Relaxed structures from a DFT study of one Sn atom on free-standing monolayer h-BN with a single B vacancy whose 3 rim atoms are replaced by O

They can include metastable forms and reference structures, such as a clean host or a free molecule. Learned potentials proposed many of the starting structures, and made any amorphous part.

A slab (B35N33O3Sn), relaxed in r2SCAN+rVV10:
72
Lattice="14.9964 0 0 -7.4982 12.9873 0 0 0 14" pbc="T T F"
B 5.001 0 5.592
B 7.498 0.002 5.582
B 9.994 0 5.592
N 2.459 1.421 5.597
N 4.986 1.442 5.591
N 7.497 1.444 5.587
N 10.009 1.442 5.592
N 12.536 1.421 5.598
O -0.001 1.543 5.582
B -1.217 2.174 5.592
B 1.216 2.174 5.591
B 3.723 2.151 5.593
B 6.242 2.164 5.591
B 8.753 2.164 5.592
B 11.272 2.151 5.595
N -1.25 3.617 5.589
N 1.249 3.617 5.587
N 3.741 3.599 5.59
N 6.246 3.607 5.597
N 8.749 3.607 5.598
N 11.254 3.599 5.593
B -2.5 4.331 5.591
B -0.001 4.338 5.585
B 2.499 4.331 5.588
B 4.994 4.324 5.597
B 7.497 4.328 5.606
B 10.001 4.324 5.599
N -2.501 5.774 5.589
N -0.001 5.778 5.579
N 2.5 5.774 5.586
N 4.999 5.771 5.602
N 7.498 5.774 5.621
N 9.996 5.771 5.605
B -1.251 6.496 5.582
B 1.25 6.496 5.58
B 3.749 6.493 5.596
B 6.249 6.496 5.621
B 8.746 6.496 5.623
B 11.246 6.493 5.6
N -3.75 7.936 5.602
N -1.25 7.937 5.578
N 1.249 7.938 5.576
N 3.748 7.936 5.598
N 6.251 7.946 5.641
N 8.744 7.946 5.643
B -4.996 8.656 5.628
B -2.499 8.657 5.589
B -0.001 8.659 5.575
B 2.497 8.657 5.586
B 4.995 8.656 5.625
N -4.99 10.097 5.625
N -2.495 10.099 5.585
N -0.001 10.102 5.573
N 2.494 10.099 5.583
N 4.988 10.097 5.622
B -3.74 10.82 5.604
B -1.248 10.824 5.579
B 1.247 10.824 5.578
B 3.738 10.82 5.602
O -6.161 12.218 5.648
N -3.742 12.262 5.605
N -1.249 12.267 5.581
N 1.248 12.267 5.58
N 3.741 12.262 5.604
B -5.005 12.959 5.617
B 5.003 12.959 5.618
B 7.497 8.67 5.707
B -6.208 10.856 5.7
B 6.206 10.856 5.701
O 6.16 12.218 5.65
N 7.497 10.149 5.799
Sn 7.497 10.179 8.427

A slab (B35N33O3Sn), relaxed in r2SCAN+rVV10:
72
Lattice="14.9964 0 0 -7.4982 12.9873 0 0 0 14" pbc="T T F"
B 5 0 5.715
B 7.497 0.001 5.713
B 9.994 0 5.718
N 2.459 1.421 5.722
N 4.986 1.442 5.708
N 7.497 1.444 5.705
N 10.008 1.442 5.711
N 12.535 1.421 5.726
B -1.224 2.178 5.741
B 1.222 2.178 5.739
B 3.724 2.151 5.713
B 6.242 2.164 5.705
B 8.752 2.164 5.706
B 11.27 2.151 5.716
N -1.251 3.616 5.719
N 1.248 3.616 5.719
N 3.741 3.599 5.708
N 6.245 3.607 5.7
N 8.748 3.607 5.701
N 11.253 3.599 5.709
B -2.502 4.332 5.715
B -0.001 4.338 5.723
B 2.499 4.331 5.714
B 4.994 4.325 5.705
B 7.497 4.329 5.701
B 10 4.325 5.705
N -2.502 5.773 5.714
N -0.001 5.777 5.722
N 2.499 5.773 5.715
N 4.998 5.772 5.706
N 7.497 5.774 5.701
N 9.995 5.772 5.706
B -1.252 6.495 5.721
B 1.25 6.495 5.721
B 3.749 6.493 5.713
B 6.249 6.499 5.707
B 8.745 6.499 5.706
B 11.245 6.493 5.712
N -3.75 7.936 5.715
N -1.251 7.937 5.723
N 1.248 7.937 5.724
N 3.748 7.936 5.717
N 6.252 7.948 5.712
N 8.742 7.948 5.711
B -4.999 8.656 5.716
B -2.5 8.657 5.722
B -0.001 8.658 5.725
B 2.498 8.657 5.724
B 4.996 8.656 5.719
B 7.497 8.686 5.717
N -4.993 10.098 5.722
N -2.497 10.099 5.723
N -0.001 10.101 5.724
N 2.494 10.099 5.727
N 4.991 10.098 5.726
N 7.497 10.146 5.728
B -6.225 10.84 5.744
B -3.743 10.819 5.725
B -1.249 10.823 5.722
B 1.247 10.823 5.724
B 3.741 10.819 5.73
B 6.223 10.839 5.748
N -3.744 12.262 5.721
N -1.25 12.267 5.715
N 1.247 12.267 5.717
N 3.741 12.262 5.725
B -5.002 12.958 5.741
B 5 12.958 5.748
O -0.001 1.54 5.761
O -6.167 12.218 5.766
O 6.164 12.218 5.777
Sn 7.492 12.98 8.3

A slab (B35N33O3Sn), relaxed in r2SCAN+rVV10:
72
Lattice="14.9964 0 0 -7.4982 12.9873 0 0 0 14" pbc="T T F"
O 12.809 0.143 5.729
Sn 7.167 12.339 5.95
B 12.261 0.221 6.953
B 6.361 10.769 7.528
N 3.727 12.286 7.457
O -0.032 1.519 7.555
N 5.064 10.108 7.63
B 3.793 10.848 7.577
N 12.495 1.468 7.718
B 13.734 2.183 7.737
B 1.208 2.146 7.754
N 2.544 10.107 7.777
B 2.506 12.978 7.781
N 2.446 1.384 7.86
N 10.004 1.436 7.932
B 3.72 2.124 7.928
N 1.248 3.585 7.859
N 3.742 3.573 7.929
B 0.006 4.323 7.946
B 2.504 4.31 7.909
N 2.516 5.756 7.933
B 3.768 6.487 7.94
N 3.781 7.935 7.883
B 2.534 8.664 7.864
B 5.033 8.667 7.862
B 1.284 10.814 7.885
N 1.262 12.254 7.917
N 4.983 1.418 7.995
N 7.498 1.427 8.03
B 6.243 2.143 8.029
B 8.755 2.147 8.045
B 11.258 2.163 7.968
N -1.243 3.603 7.971
B 4.998 4.304 7.997
N 0.02 5.762 8.015
N 5.009 5.752 8
B 1.272 6.488 7.964
N 1.282 7.933 7.95
N 6.27 7.927 8.032
B 0.029 8.647 8.019
N 0.032 10.089 7.996
N 7.542 10.08 8.029
O -6.162 12.167 8.012
N -1.237 12.248 8.046
B -4.996 12.925 7.979
B -2.488 12.965 8.037
B 0.014 12.972 8.002
N 6.247 3.587 8.055
B -2.491 4.317 8.113
B 7.501 4.308 8.132
B -1.229 6.48 8.11
B 6.259 6.479 8.075
N -1.221 7.922 8.119
B 7.523 8.634 8.14
B -6.194 10.778 8.114
B -1.219 10.805 8.069
N -3.737 12.237 8.073
N 8.752 3.59 8.151
N 11.258 3.596 8.156
B 10.005 4.309 8.201
N -2.479 5.757 8.185
N 7.505 5.754 8.172
B -3.73 6.47 8.249
B 8.759 6.468 8.244
B -2.471 8.636 8.189
N -4.961 10.066 8.238
N -2.468 10.08 8.162
B -3.715 10.793 8.169
N 10.011 5.752 8.263
N -3.721 7.912 8.265
N 8.767 7.912 8.268
B -4.973 8.622 8.271

A slab (B35N33O3Sn), relaxed in r2SCAN+rVV10:
72
Lattice="14.9964 0 0 -7.4982 12.9873 0 0 0 14" pbc="T T F"
N -2.465 10.123 5.307
B -3.712 10.838 5.31
N -3.718 12.289 5.331
B 5.025 0.029 5.396
N -1.231 7.958 5.382
B -2.482 8.679 5.369
B 0.016 8.683 5.397
N -4.945 10.108 5.36
N 0.023 10.13 5.39
B -1.224 10.852 5.355
O -6.137 12.226 5.416
N -1.221 12.298 5.4
B -4.977 12.979 5.403
B 7.523 0.033 5.525
N 2.471 1.441 5.482
N 5.005 1.472 5.475
B 3.742 2.178 5.496
N 1.257 3.628 5.529
N 3.757 3.626 5.54
B 2.511 4.348 5.516
B 0.009 4.356 5.531
N -2.487 5.796 5.525
N 0.013 5.794 5.464
N 2.511 5.789 5.498
B -3.738 6.521 5.541
B -1.238 6.517 5.454
B 1.264 6.514 5.462
N -3.73 7.956 5.452
N 1.264 7.959 5.451
B -4.981 8.68 5.508
B 1.26 10.855 5.528
N 7.514 1.476 5.587
B 1.232 2.191 5.568
B 6.259 2.198 5.561
N -1.242 3.636 5.609
N 6.261 3.642 5.631
B -2.493 4.359 5.61
B 5.012 4.361 5.616
N 10.005 5.813 5.636
B 3.759 6.508 5.6
B 2.504 8.678 5.59
N 2.498 10.128 5.649
B -6.177 10.813 5.569
N 1.277 12.297 5.606
O -0.001 1.555 5.689
B -1.228 2.205 5.733
B 8.765 2.197 5.673
N 8.759 3.643 5.683
N 11.262 3.631 5.681
B 7.509 4.375 5.687
B 10.008 4.366 5.67
N 5.016 5.81 5.686
B 8.754 6.558 5.704
N 3.747 7.946 5.672
N 8.752 8.004 5.708
B 10.023 0.024 5.791
N 10.021 1.468 5.757
B 11.275 2.184 5.774
N 7.507 5.823 5.75
B 6.264 6.559 5.81
N 12.537 1.448 5.884
B 7.527 8.811 5.945
N 6.256 8.011 6.003
B 4.957 8.627 6.048
N 7.62 10.246 6.022
B 3.675 10.832 6.071
N 3.768 12.281 6.05
B 12.542 0.011 6.176
N 4.765 9.989 6.542
Sn 7.169 12.326 7.192
B 5.464 10.365 7.648
O 6.007 10.72 8.693
